Relaxed structures: P3121 IrGe4(10-10) on P63/mmc NiSb(10-11)

2 cells of IrGe4(10-10) on 4 of NiSb(10-11), with [0001] along [1-210]; the film is strained by +0.7% and −1.3% in the plane and +0.4% along its normal. The learned potential PET-MAD placed the film on the substrate, for up to three pairs of terminations. DFT then relaxed up to 6 Å on each side of the interface, with the rest of the substrate held and the rest of the film rigid, and the same atoms of each slab alone.

The interface (72 Ge, 18 Ir, 40 Ni and 40 Sb atoms), relaxed in r2SCAN+rVV10:
170
Lattice="-7.8296 0 0 0 -12.2507 0 0 0 43.2" pbc="T T F"
Sb -5.875 -6.935 7.034
Sb -1.961 -6.935 7.034
Sb -3.918 -0.81 7.034
Sb -0.003 -0.81 7.034
Ni -5.875 -11.436 7.499
Ni -1.96 -11.436 7.499
Sb -3.917 -9.847 7.491
Sb -0.002 -9.847 7.491
Ni -3.917 -5.311 7.499
Ni -0.002 -5.311 7.499
Sb -5.874 -3.722 7.491
Sb -1.959 -3.722 7.491
Ni -3.92 -7.509 8.71
Ni -0.005 -7.509 8.71
Ni -5.877 -1.384 8.71
Ni -1.962 -1.384 8.71
Sb -5.874 -11.303 9.937
Sb -1.959 -11.303 9.937
Sb -3.916 -5.178 9.937
Sb -0.001 -5.178 9.937
Ni -3.917 -9.635 10.116
Ni -0.002 -9.635 10.116
Ni -5.874 -3.51 10.116
Ni -1.959 -3.51 10.116
Sb -5.875 -7.926 10.318
Sb -1.96 -7.926 10.318
Sb -3.917 -1.801 10.318
Sb -0.003 -1.801 10.318
Ni -3.916 -11.755 11.556
Ni -0.001 -11.755 11.556
Ni -5.873 -5.629 11.556
Ni -1.959 -5.629 11.556
Sb -3.915 -9.442 12.708
Sb 0 -9.442 12.708
Sb -5.872 -3.316 12.708
Sb -1.957 -3.316 12.708
Ni -5.872 -7.754 12.943
Ni -1.957 -7.754 12.943
Ni -3.915 -1.629 12.943
Ni 0 -1.629 12.943
Sb -5.872 -12.192 13.178
Sb -1.957 -12.192 13.178
Sb -3.915 -6.066 13.178
Sb 0 -6.066 13.178
Ni -5.872 -9.878 14.355
Ni -1.957 -9.878 14.355
Ni -3.915 -3.753 14.355
Ni 0 -3.753 14.355
Sb -5.877 -7.555 15.545
Sb -1.969 -7.563 15.506
Sb -7.808 -1.45 15.546
Sb -3.907 -1.448 15.534
Ni -1.954 -12.007 15.745
Ni -5.865 -12.004 15.819
Ni -3.907 -5.871 15.755
Ni -0.014 -5.872 15.809
Sb -7.815 -10.327 15.937
Sb -3.93 -10.323 16.036
Sb -5.875 -4.192 15.988
Sb -1.95 -4.205 16.056
Ni -3.94 -8.001 17.142
Ni -0.006 -8.02 17.113
Ni -1.897 -1.922 17.145
Ni -5.878 -1.86 17.188
Sb -1.958 -11.83 18.31
Sb -3.826 -5.718 18.347
Sb -0.001 -5.684 18.431
Sb -5.963 -11.877 18.524
Ni -0.006 -10.179 18.459
Ni -5.836 -3.965 18.535
Sb -1.949 -8.535 18.648
Ni -4.018 -10.054 18.666
Sb -3.865 -2.277 18.709
Sb -5.969 -8.418 18.869
Ni -1.968 -4.042 18.882
Sb -7.824 -2.337 18.891
Ni -5.778 -6.084 19.857
Ni -3.832 -12.211 19.974
Ni -1.751 -6.448 20.093
Ni -0.204 -0.007 20.09
Ge -5.245 -3.956 20.837
Ge -4.784 -10.227 20.957
Ir -2.831 -8.775 21.105
Ir -3.126 -2.63 21.184
Ge -1.874 -11.009 21.265
Ge -4.148 -6.668 21.39
Ge -2.271 -4.809 21.649
Ge -0.847 -1.775 21.6
Ge -0.659 -7.898 21.792
Ge -4.313 -0.564 22.078
Ge -6.858 -9.863 22.415
Ge -7.026 -3.68 22.489
Ir -0.405 -11.928 22.964
Ir -0.409 -5.789 23.017
Ge -6.039 -7.077 23.189
Ge -6.366 -1.207 23.17
Ge -3.338 -8.755 23.497
Ge -3.409 -2.632 23.631
Ge -4.214 -11.248 24.208
Ge -4.351 -5.184 24.201
Ge -1.714 -10.54 24.566
Ir -5.613 -9.113 24.601
Ge -1.768 -4.398 24.622
Ge -1.717 -7.232 24.656
Ir -5.675 -3 24.702
Ge -1.705 -1.083 24.659
Ge -6.873 -11.291 25.009
Ge -6.944 -5.165 25.089
Ge -0.024 -8.797 25.818
Ge -0.067 -2.648 25.851
Ge -5.284 -0.892 26.041
Ge -5.255 -7.063 26.051
Ir -3.027 -11.985 26.349
Ir -3.027 -5.86 26.349
Ge -4.354 -9.846 26.714
Ge -4.354 -3.72 26.714
Ge -0.817 -11.157 27.229
Ge -0.817 -5.031 27.229
Ge -2.652 -8.103 27.468
Ge -2.652 -1.977 27.468
Ge -6.933 -6.776 27.965
Ge -6.933 -0.65 27.965
Ir -0.423 -8.924 28.333
Ir -0.423 -2.799 28.333
Ge -6.031 -10.102 28.616
Ge -6.031 -3.976 28.616
Ge -3.433 -11.815 28.85
Ge -3.433 -5.69 28.85
Ge -4.349 -8.22 29.641
Ge -4.349 -2.095 29.641
Ir -5.652 -12.155 30.038
Ge -1.733 -10.314 30.042
Ge -1.707 -7.45 30.04
Ir -5.652 -6.029 30.038
Ge -1.733 -4.188 30.042
Ge -1.707 -1.325 30.04
Ge -6.966 -8.218 30.447
Ge -6.966 -2.092 30.447
Ge -0.033 -11.83 31.234
Ge -0.033 -5.704 31.234
Ge -5.285 -10.091 31.465
Ge -5.285 -3.965 31.465
Ir -3.039 -8.898 31.706
Ir -3.039 -2.772 31.706
Ge -4.286 -6.7 32.099
Ge -4.286 -0.575 32.099
Ge -0.846 -8.121 32.664
Ge -0.846 -1.995 32.664
Ge -2.621 -11.096 32.963
Ge -2.621 -4.971 32.963
Ge -7.032 -9.892 33.361
Ge -7.032 -3.767 33.361
Ir -0.411 -12.038 33.719
Ir -0.411 -5.912 33.719
Ge -5.887 -6.874 34.032
Ge -5.887 -0.749 34.032
Ge -3.607 -8.776 34.169
Ge -3.607 -2.651 34.169
Ge -4.472 -11.156 35.132
Ge -4.472 -5.03 35.132
Ir -5.792 -9.079 35.267
Ir -5.792 -2.954 35.267
Ge -1.759 -7.496 35.352
Ge -1.759 -1.37 35.352
Ge -2.056 -11.209 35.73
Ge -2.056 -5.084 35.73
Ge -7.379 -10.878 36.068
Ge -7.379 -4.753 36.068
Ge -7.291 -7.371 36.219
Ge -7.291 -1.246 36.219

The strained slab of P3121 IrGe4(10-10) alone (72 Ge and 18 Ir atoms), relaxed in r2SCAN+rVV10:
90
Lattice="-7.8296 0 0 0 -12.2507 0 0 0 28.8" pbc="T T F"
Ge -4.945 -10.274 6.688
Ge -4.945 -4.149 6.688
Ir -3.064 -8.751 7.054
Ir -3.064 -2.626 7.054
Ge -4.28 -6.577 7.291
Ge -4.28 -0.451 7.291
Ge -2.231 -10.979 7.513
Ge -2.231 -4.853 7.514
Ge -0.852 -7.907 7.601
Ge -0.853 -1.782 7.601
Ge -6.943 -9.84 8.234
Ge -6.943 -3.715 8.234
Ir -0.419 -11.935 8.847
Ir -0.419 -5.81 8.847
Ge -6.187 -7.208 8.88
Ge -6.187 -1.082 8.88
Ge -3.396 -8.729 9.406
Ge -3.396 -2.604 9.406
Ge -4.31 -11.321 9.994
Ge -4.31 -5.196 9.994
Ge -1.762 -10.533 10.426
Ge -1.762 -4.408 10.426
Ir -5.627 -9.09 10.456
Ge -1.689 -7.248 10.488
Ir -5.627 -2.965 10.456
Ge -1.689 -1.123 10.488
Ge -6.884 -11.266 10.831
Ge -6.884 -5.141 10.831
Ge -0.005 -8.788 11.665
Ge -0.005 -2.662 11.665
Ge -5.261 -7.04 11.86
Ge -5.261 -0.915 11.86
Ir -3.014 -11.996 12.165
Ir -3.014 -5.87 12.165
Ge -4.342 -9.856 12.53
Ge -4.342 -3.731 12.53
Ge -0.804 -11.167 13.045
Ge -0.804 -5.042 13.045
Ge -2.639 -8.113 13.284
Ge -2.639 -1.988 13.284
Ge -6.92 -6.787 13.781
Ge -6.92 -0.661 13.781
Ir -0.41 -8.935 14.149
Ir -0.41 -2.809 14.149
Ge -6.018 -10.112 14.432
Ge -6.018 -3.987 14.432
Ge -3.42 -11.826 14.666
Ge -3.42 -5.701 14.666
Ge -4.337 -8.231 15.457
Ge -4.337 -2.105 15.457
Ir -5.639 -12.165 15.854
Ge -1.721 -10.325 15.858
Ge -1.694 -7.461 15.856
Ir -5.639 -6.04 15.854
Ge -1.721 -4.199 15.858
Ge -1.694 -1.336 15.856
Ge -6.953 -8.229 16.262
Ge -6.953 -2.103 16.262
Ge -0.02 -11.841 17.05
Ge -0.02 -5.715 17.05
Ge -5.273 -10.101 17.281
Ge -5.273 -3.976 17.281
Ir -3.026 -8.908 17.522
Ir -3.026 -2.783 17.522
Ge -4.273 -6.711 17.915
Ge -4.273 -0.586 17.915
Ge -0.833 -8.131 18.48
Ge -0.833 -2.006 18.48
Ge -2.608 -11.107 18.779
Ge -2.608 -4.981 18.779
Ge -7.019 -9.903 19.177
Ge -7.019 -3.778 19.177
Ir -0.398 -12.049 19.535
Ir -0.398 -5.923 19.535
Ge -5.875 -6.885 19.848
Ge -5.875 -0.76 19.848
Ge -3.594 -8.787 19.985
Ge -3.594 -2.662 19.985
Ge -4.459 -11.166 20.948
Ge -4.459 -5.041 20.948
Ir -5.779 -9.09 21.083
Ir -5.779 -2.964 21.083
Ge -1.746 -7.506 21.168
Ge -1.746 -1.381 21.168
Ge -2.043 -11.22 21.546
Ge -2.043 -5.095 21.546
Ge -7.366 -10.889 21.884
Ge -7.366 -4.764 21.884
Ge -7.278 -7.382 22.035
Ge -7.278 -1.257 22.035

The interface (72 Ge, 18 Ir, 40 Ni and 40 Sb atoms), relaxed in r2SCAN+rVV10:
170
Lattice="-7.8296 0 0 0 -12.2507 0 0 0 43.2" pbc="T T F"
Sb -5.875 -6.935 6.986
Sb -1.961 -6.935 6.986
Sb -3.918 -0.81 6.986
Sb -0.003 -0.81 6.986
Sb -3.917 -9.847 7.444
Sb -0.002 -9.847 7.444
Sb -5.874 -3.722 7.444
Sb -1.959 -3.722 7.444
Ni -5.875 -11.436 7.451
Ni -1.96 -11.436 7.451
Ni -3.917 -5.311 7.451
Ni -0.002 -5.311 7.451
Ni -3.92 -7.509 8.662
Ni -0.005 -7.509 8.662
Ni -5.877 -1.384 8.662
Ni -1.962 -1.384 8.662
Sb -5.874 -11.303 9.889
Sb -1.959 -11.303 9.889
Sb -3.916 -5.178 9.889
Sb -0.001 -5.178 9.889
Ni -3.917 -9.635 10.069
Ni -0.002 -9.635 10.069
Ni -5.874 -3.51 10.069
Ni -1.959 -3.51 10.069
Sb -5.875 -7.926 10.27
Sb -1.96 -7.926 10.27
Sb -3.917 -1.801 10.27
Sb -0.003 -1.801 10.27
Ni -3.916 -11.755 11.508
Ni -0.001 -11.755 11.508
Ni -5.873 -5.629 11.508
Ni -1.959 -5.629 11.508
Sb -3.915 -9.442 12.66
Sb 0 -9.442 12.66
Sb -5.872 -3.316 12.66
Sb -1.957 -3.316 12.66
Ni -5.872 -7.754 12.895
Ni -1.957 -7.754 12.895
Ni -3.915 -1.629 12.895
Ni 0 -1.629 12.895
Sb -5.872 -12.192 13.13
Sb -1.957 -12.192 13.13
Sb -3.915 -6.066 13.13
Sb 0 -6.066 13.13
Ni -5.872 -9.878 14.307
Ni -1.957 -9.878 14.307
Ni -3.915 -3.753 14.307
Ni 0 -3.753 14.307
Sb -5.862 -7.595 15.526
Sb -1.99 -7.594 15.544
Sb -0.003 -1.453 15.497
Sb -3.905 -1.445 15.511
Ni -5.861 -12.012 15.716
Ni -1.926 -12.004 15.72
Ni -3.931 -5.914 15.713
Ni -0.026 -5.917 15.662
Sb -7.804 -10.298 15.947
Sb -5.878 -4.217 15.944
Sb -1.991 -4.195 15.908
Sb -3.903 -10.292 15.954
Ni -7.769 -8.013 17.14
Ni -5.908 -1.902 17.078
Ni -1.95 -1.866 17.141
Ni -3.993 -7.983 17.273
Sb -0.111 -5.613 18.165
Sb -1.676 -11.861 18.306
Sb -5.74 -11.75 18.294
Sb -4.092 -5.712 18.372
Ni -2.099 -3.955 18.425
Ni -7.67 -10.127 18.541
Ni -3.744 -10.108 18.504
Ni -5.989 -4.068 18.539
Sb -1.841 -8.468 18.739
Sb -0.014 -2.361 18.795
Sb -4.112 -2.446 18.859
Sb -5.826 -8.484 19.215
Ni -3.724 -0.052 19.637
Ni -2.018 -6.124 19.754
Ni -7.475 -0.03 20.034
Ni -7.089 -6.203 20.383
Ge -2.414 -3.902 20.746
Ge -2.977 -10.325 20.756
Ge -5.489 -0.608 21.334
Ge -2.786 -1.12 21.4
Ge -3.238 -7.029 21.468
Ge -0.718 -10.921 21.729
Ge -0.616 -7.603 21.667
Ir -4.469 -2.953 21.768
Ge -0.36 -1.392 21.788
Ge -0.503 -4.869 21.948
Ir -4.605 -9.028 21.95
Ge -5.853 -6.851 22.196
Ge -6.677 -3.154 22.92
Ge -6.804 -9.475 22.985
Ge -4.384 -11.308 23.073
Ge -4.193 -5.054 23.097
Ir -1.94 -6.268 23.554
Ir -2.022 -0.104 23.559
Ge -3.272 -8.388 23.925
Ge -3.332 -2.242 23.859
Ge -7.553 -7.085 24.358
Ge -7.694 -0.933 24.488
Ge -1.595 -10.14 24.57
Ge -1.593 -4.003 24.568
Ge -5.918 -11.481 25.067
Ge -5.831 -5.307 25.059
Ir -7.22 -9.318 25.483
Ir -7.196 -3.184 25.456
Ge -5.001 -8.117 25.777
Ge -4.984 -1.988 25.759
Ge -2.384 -6.4 26.006
Ge -2.394 -0.253 26.02
Ge -3.308 -10.001 26.782
Ge -3.308 -3.875 26.782
Ir -4.611 -12.192 27.179
Ge -0.666 -10.77 27.181
Ge -0.692 -7.907 27.183
Ir -4.611 -6.066 27.179
Ge -0.666 -4.645 27.181
Ge -0.692 -1.782 27.183
Ge -5.925 -10.003 27.587
Ge -5.925 -3.878 27.587
Ge -6.817 -6.412 28.368
Ge -6.817 -0.286 28.368
Ge -4.208 -8.105 28.606
Ge -4.208 -1.98 28.606
Ir -1.986 -9.298 28.883
Ir -1.986 -3.173 28.883
Ge -3.313 -11.438 29.248
Ge -3.313 -5.312 29.248
Ge -7.606 -10.127 29.763
Ge -7.606 -4.002 29.763
Ge -1.61 -7.056 30.002
Ge -1.61 -0.93 30.002
Ge -5.891 -8.382 30.499
Ge -5.891 -2.257 30.499
Ir -7.211 -6.234 30.867
Ir -7.211 -0.109 30.867
Ge -4.989 -11.182 31.15
Ge -4.989 -5.056 31.15
Ge -2.391 -9.429 31.378
Ge -2.391 -3.303 31.378
Ge -3.363 -6.939 32.139
Ge -3.363 -0.813 32.139
Ge -0.709 -10.956 32.522
Ge -0.709 -4.831 32.522
Ir -4.593 -9.126 32.564
Ge -0.646 -7.712 32.564
Ir -4.593 -3.001 32.564
Ge -0.646 -1.587 32.564
Ge -5.934 -6.903 33.054
Ge -5.934 -0.778 33.054
Ge -6.819 -9.466 33.614
Ge -6.819 -3.341 33.614
Ge -4.102 -11.099 34.094
Ir -1.986 -6.281 34.119
Ge -4.102 -4.974 34.094
Ir -1.986 -0.155 34.119
Ge -3.21 -8.397 34.753
Ge -3.21 -2.272 34.753
Ge -1.497 -10.307 35.367
Ge -0.141 -7.208 35.414
Ge -1.497 -4.182 35.367
Ge -0.141 -1.082 35.414
Ge -5.975 -11.643 35.83
Ge -5.975 -5.517 35.83
Ir -7.135 -9.439 35.969
Ir -7.135 -3.314 35.969
Ge -5.228 -8.008 36.264
Ge -5.228 -1.883 36.264

The strained slab of P3121 IrGe4(10-10) alone (72 Ge and 18 Ir atoms), relaxed in r2SCAN+rVV10:
90
Lattice="-7.8296 0 0 0 -12.2507 0 0 0 28.8" pbc="T T F"
Ge -2.77 -10.996 6.859
Ge -2.769 -4.873 6.857
Ge -2.593 -7.453 6.99
Ge -2.597 -1.324 6.986
Ge -5.441 -7.116 7.235
Ge -5.444 -0.994 7.248
Ge -0.133 -7.122 7.436
Ge -0.135 -0.99 7.424
Ge -0.51 -10.806 7.693
Ir -4.352 -9.257 7.677
Ge -0.509 -4.684 7.695
Ir -4.35 -3.133 7.672
Ge -6.548 -9.299 8.762
Ge -6.546 -3.174 8.761
Ge -4.424 -11.477 8.883
Ge -4.423 -5.35 8.882
Ir -2.028 -6.214 9.274
Ir -2.026 -0.089 9.271
Ge -3.235 -8.36 9.609
Ge -3.235 -2.235 9.606
Ge -7.691 -7.076 10.189
Ge -7.695 -0.952 10.193
Ge -1.545 -10.105 10.275
Ge -1.543 -3.98 10.272
Ge -5.944 -11.49 10.862
Ge -5.941 -5.363 10.86
Ir -7.181 -9.299 11.225
Ir -7.181 -3.176 11.226
Ge -4.931 -8.123 11.52
Ge -4.929 -1.999 11.518
Ge -2.372 -6.321 11.749
Ge -2.372 -0.196 11.748
Ge -3.298 -9.983 12.536
Ge -3.298 -3.857 12.536
Ir -4.6 -12.174 12.932
Ge -0.655 -10.752 12.935
Ge -0.682 -7.889 12.937
Ir -4.6 -6.048 12.932
Ge -0.655 -4.627 12.935
Ge -0.682 -1.764 12.937
Ge -5.915 -9.985 13.341
Ge -5.915 -3.86 13.341
Ge -6.807 -6.394 14.122
Ge -6.807 -0.268 14.122
Ge -4.198 -8.087 14.36
Ge -4.198 -1.962 14.36
Ir -1.975 -9.28 14.637
Ir -1.975 -3.155 14.637
Ge -3.303 -11.42 15.002
Ge -3.303 -5.294 15.002
Ge -7.595 -10.109 15.517
Ge -7.595 -3.984 15.517
Ge -1.6 -7.037 15.756
Ge -1.6 -0.912 15.756
Ge -5.881 -8.364 16.253
Ge -5.881 -2.239 16.253
Ir -7.201 -6.216 16.621
Ir -7.201 -0.091 16.621
Ge -4.979 -11.164 16.904
Ge -4.979 -5.038 16.904
Ge -2.381 -9.411 17.131
Ge -2.381 -3.285 17.131
Ge -3.353 -6.921 17.893
Ge -3.353 -0.795 17.893
Ge -0.699 -10.938 18.276
Ir -4.583 -9.108 18.318
Ge -0.636 -7.694 18.317
Ge -0.699 -4.813 18.276
Ir -4.583 -2.983 18.318
Ge -0.636 -1.569 18.317
Ge -5.923 -6.885 18.808
Ge -5.923 -0.76 18.808
Ge -6.808 -9.448 19.368
Ge -6.808 -3.323 19.368
Ge -4.092 -11.081 19.848
Ge -4.092 -4.956 19.848
Ir -1.975 -6.263 19.873
Ir -1.975 -0.137 19.873
Ge -3.2 -8.379 20.507
Ge -3.2 -2.254 20.507
Ge -1.487 -10.289 21.121
Ge -1.487 -4.164 21.121
Ge -0.131 -7.19 21.168
Ge -0.131 -1.064 21.168
Ge -5.964 -11.625 21.584
Ge -5.964 -5.499 21.584
Ir -7.125 -9.421 21.723
Ir -7.125 -3.296 21.723
Ge -5.218 -7.99 22.018
Ge -5.218 -1.865 22.018

The interface (72 Ge, 18 Ir, 40 Ni and 40 Sb atoms), relaxed in r2SCAN+rVV10:
170
Lattice="-7.8296 0 0 0 -12.2507 0 0 0 43.2" pbc="T T F"
Sb -5.875 -6.935 6.81
Sb -1.961 -6.935 6.81
Sb -3.918 -0.81 6.81
Sb -0.003 -0.81 6.81
Ni -5.875 -11.436 7.274
Ni -1.96 -11.436 7.274
Sb -3.917 -9.847 7.267
Sb -0.002 -9.847 7.267
Ni -3.917 -5.311 7.274
Ni -0.002 -5.311 7.274
Sb -5.874 -3.722 7.267
Sb -1.959 -3.722 7.267
Ni -3.92 -7.509 8.486
Ni -0.005 -7.509 8.486
Ni -5.877 -1.384 8.486
Ni -1.962 -1.384 8.486
Sb -5.874 -11.303 9.713
Sb -1.959 -11.303 9.713
Sb -3.916 -5.178 9.713
Sb -0.001 -5.178 9.713
Ni -3.917 -9.635 9.892
Ni -0.002 -9.635 9.892
Ni -5.874 -3.51 9.892
Ni -1.959 -3.51 9.892
Sb -5.875 -7.926 10.094
Sb -1.96 -7.926 10.094
Sb -3.917 -1.801 10.094
Sb -0.003 -1.801 10.094
Ni -3.916 -11.755 11.332
Ni -0.001 -11.755 11.332
Ni -5.873 -5.629 11.332
Ni -1.959 -5.629 11.332
Sb -3.915 -9.442 12.483
Sb 0 -9.442 12.483
Sb -5.872 -3.316 12.483
Sb -1.957 -3.316 12.483
Ni -5.872 -7.754 12.719
Ni -1.957 -7.754 12.719
Ni -3.915 -1.629 12.719
Ni 0 -1.629 12.719
Sb -5.872 -12.192 12.954
Sb -1.957 -12.192 12.954
Sb -3.915 -6.066 12.954
Sb 0 -6.066 12.954
Ni -5.872 -9.878 14.13
Ni -1.957 -9.878 14.13
Ni -3.915 -3.753 14.13
Ni 0 -3.753 14.13
Sb -5.872 -7.576 15.334
Sb -1.981 -7.572 15.325
Sb -3.928 -1.453 15.33
Sb -0.016 -1.464 15.324
Ni -1.967 -12.02 15.487
Ni 0.001 -5.895 15.533
Ni -5.908 -12.015 15.56
Ni -3.916 -5.878 15.566
Sb -3.947 -10.305 15.747
Sb -0.014 -10.329 15.794
Sb -5.866 -4.191 15.752
Sb -1.949 -4.212 15.819
Ni -0.007 -8.045 16.915
Ni -3.965 -7.967 16.988
Ni -5.878 -1.877 16.952
Ni -1.943 -1.908 16.954
Sb -2.052 -11.781 18.011
Sb -7.746 -5.713 18.124
Sb -6.066 -11.815 18.172
Ni -4.042 -10.065 18.281
Sb -3.85 -5.741 18.272
Ni -5.849 -4.034 18.3
Ni -0.118 -10.127 18.512
Sb -1.975 -8.466 18.532
Ni -1.873 -3.998 18.508
Sb -3.895 -2.357 18.633
Sb -7.804 -2.319 18.628
Sb -5.995 -8.423 18.722
Ni -4.027 -0.014 19.432
Ni -1.728 -6.192 19.752
Ni -0.297 -0.049 19.804
Ni -5.877 -6.142 19.937
Ge -5.171 -3.981 20.536
Ge -4.216 -9.848 20.607
Ge -1.931 -1.454 20.969
Ge -1.107 -10.405 21.116
Ge -1.682 -4.058 21.114
Ge -2.649 -7.896 21.268
Ge -7.803 -6.749 21.254
Ir -3.571 -5.61 21.499
Ir -3.22 -11.761 21.702
Ge -7.385 -0.483 21.962
Ge -6.1 -9.03 22.225
Ge -6.162 -2.872 22.397
Ge -5.498 -6.658 22.577
Ge -5.018 -0.695 22.793
Ir -0.64 -8.656 22.876
Ir -0.644 -2.557 23.042
Ge -2.037 -6.418 23.449
Ge -4.379 -4.314 23.441
Ge -4.397 -10.348 23.45
Ge -1.897 -0.376 23.603
Ge -0.234 -10.827 24.346
Ge -0.304 -4.751 24.323
Ge -2.574 -8.96 24.425
Ge -2.596 -2.967 24.469
Ir -5.794 -11.834 24.901
Ir -5.871 -5.705 24.867
Ge -7.204 -7.814 25.006
Ge -7.155 -1.683 25.092
Ge -3.611 -6.584 25.566
Ge -3.564 -0.472 25.619
Ge -5.518 -9.554 25.953
Ge -5.52 -3.463 25.978
Ge -1.889 -10.945 26.447
Ge -1.889 -4.819 26.447
Ir -3.209 -8.797 26.814
Ir -3.209 -2.671 26.814
Ge -0.987 -7.619 27.098
Ge -0.987 -1.494 27.098
Ge -6.219 -12.031 27.332
Ge -6.219 -5.905 27.332
Ge -7.135 -9.501 28.123
Ge -7.135 -3.375 28.123
Ir -0.608 -11.691 28.52
Ge -4.493 -10.27 28.522
Ge -4.519 -7.407 28.524
Ir -0.608 -5.566 28.52
Ge -4.493 -4.145 28.522
Ge -4.519 -1.282 28.524
Ge -1.923 -9.503 28.928
Ge -1.923 -3.378 28.928
Ge -2.815 -12.037 29.709
Ge -2.815 -5.912 29.709
Ge -0.206 -7.605 29.947
Ge -0.206 -1.48 29.947
Ir -5.813 -8.798 30.224
Ir -5.813 -2.673 30.224
Ge -7.14 -10.938 30.589
Ge -7.14 -4.812 30.589
Ge -3.564 -9.598 31.079
Ge -3.564 -3.473 31.079
Ge -5.417 -6.577 31.397
Ge -5.417 -0.452 31.397
Ge -1.872 -7.85 31.905
Ge -1.872 -1.725 31.905
Ir -3.192 -11.839 32.209
Ir -3.192 -5.713 32.209
Ge -0.974 -10.687 32.52
Ge -0.974 -4.562 32.52
Ge -6.239 -8.915 32.689
Ge -6.239 -2.789 32.689
Ge -7.147 -6.42 33.402
Ge -7.147 -0.294 33.402
Ge -4.51 -10.369 33.794
Ge -4.51 -4.243 33.794
Ir -0.56 -8.602 33.96
Ir -0.56 -2.476 33.96
Ge -4.329 -7.103 34.086
Ge -4.329 -0.977 34.086
Ge -1.864 -6.416 34.493
Ge -1.864 -0.291 34.493
Ge -2.822 -8.95 35.105
Ge -2.822 -2.825 35.105
Ge -0.148 -10.644 35.337
Ge -0.148 -4.518 35.337
Ir -5.84 -11.788 35.37
Ir -5.84 -5.663 35.37
Ge -6.624 -7.921 35.798
Ge -6.624 -1.796 35.798
Ge -4.929 -9.793 36.467
Ge -4.929 -3.667 36.467

The strained slab of P3121 IrGe4(10-10) alone (72 Ge and 18 Ir atoms), relaxed in r2SCAN+rVV10:
90
Lattice="-7.8296 0 0 0 -12.2507 0 0 0 30.24" pbc="T T F"
Ge -4.287 -9.97 7.181
Ge -4.287 -3.844 7.181
Ge -2.521 -8.072 7.869
Ge -2.521 -1.946 7.869
Ir -3.255 -11.925 8.226
Ir -3.255 -5.8 8.226
Ge -1.154 -10.788 8.365
Ge -1.154 -4.662 8.365
Ge -6.254 -8.975 8.516
Ge -6.254 -2.85 8.516
Ge -7.279 -6.488 9.191
Ge -7.279 -0.363 9.191
Ir -0.718 -8.706 9.628
Ge -4.779 -7.243 9.589
Ir -0.718 -2.581 9.628
Ge -4.779 -1.117 9.589
Ge -4.562 -10.495 9.835
Ge -4.562 -4.37 9.835
Ge -1.994 -6.528 10.247
Ge -1.994 -0.403 10.247
Ge -2.877 -9.033 10.963
Ge -2.877 -2.908 10.963
Ge -0.322 -10.754 11.125
Ge -0.322 -4.629 11.125
Ir -5.93 -11.91 11.401
Ir -5.93 -5.785 11.401
Ge -7.25 -7.93 11.74
Ge -7.25 -1.805 11.74
Ge -3.686 -6.637 12.255
Ge -3.686 -0.512 12.256
Ge -5.567 -9.667 12.575
Ge -5.567 -3.542 12.575
Ge -1.972 -11.004 13.043
Ge -1.972 -4.879 13.043
Ir -3.292 -8.856 13.411
Ir -3.292 -2.731 13.411
Ge -1.07 -7.678 13.694
Ge -1.07 -1.553 13.694
Ge -6.302 -12.09 13.928
Ge -6.302 -5.965 13.928
Ge -7.218 -9.56 14.719
Ge -7.218 -3.435 14.719
Ir -0.691 -11.751 15.116
Ge -4.576 -10.329 15.118
Ge -4.602 -7.466 15.12
Ir -0.691 -5.625 15.116
Ge -4.576 -4.204 15.118
Ge -4.602 -1.341 15.12
Ge -2.005 -9.562 15.525
Ge -2.005 -3.437 15.525
Ge -2.898 -12.096 16.306
Ge -2.898 -5.971 16.306
Ge -0.289 -7.665 16.544
Ge -0.289 -1.539 16.544
Ir -5.896 -8.858 16.82
Ir -5.896 -2.732 16.82
Ge -7.223 -10.997 17.185
Ge -7.223 -4.872 17.185
Ge -3.647 -9.658 17.675
Ge -3.647 -3.532 17.675
Ge -5.5 -6.636 17.994
Ge -5.5 -0.511 17.994
Ge -1.955 -7.91 18.502
Ge -1.955 -1.784 18.502
Ir -3.275 -11.898 18.806
Ir -3.275 -5.773 18.806
Ge -1.057 -10.747 19.116
Ge -1.057 -4.621 19.116
Ge -6.322 -8.974 19.285
Ge -6.322 -2.848 19.285
Ge -7.23 -6.479 19.998
Ge -7.23 -0.353 19.998
Ge -4.593 -10.428 20.39
Ge -4.593 -4.303 20.39
Ir -0.643 -8.661 20.557
Ir -0.643 -2.535 20.557
Ge -4.411 -7.162 20.683
Ge -4.411 -1.037 20.683
Ge -1.947 -6.476 21.089
Ge -1.947 -0.35 21.089
Ge -2.904 -9.01 21.702
Ge -2.904 -2.884 21.702
Ge -0.231 -10.703 21.933
Ge -0.231 -4.577 21.933
Ir -5.923 -11.847 21.966
Ir -5.923 -5.722 21.966
Ge -6.707 -7.981 22.395
Ge -6.707 -1.855 22.395
Ge -5.011 -9.852 23.063
Ge -5.011 -3.727 23.063
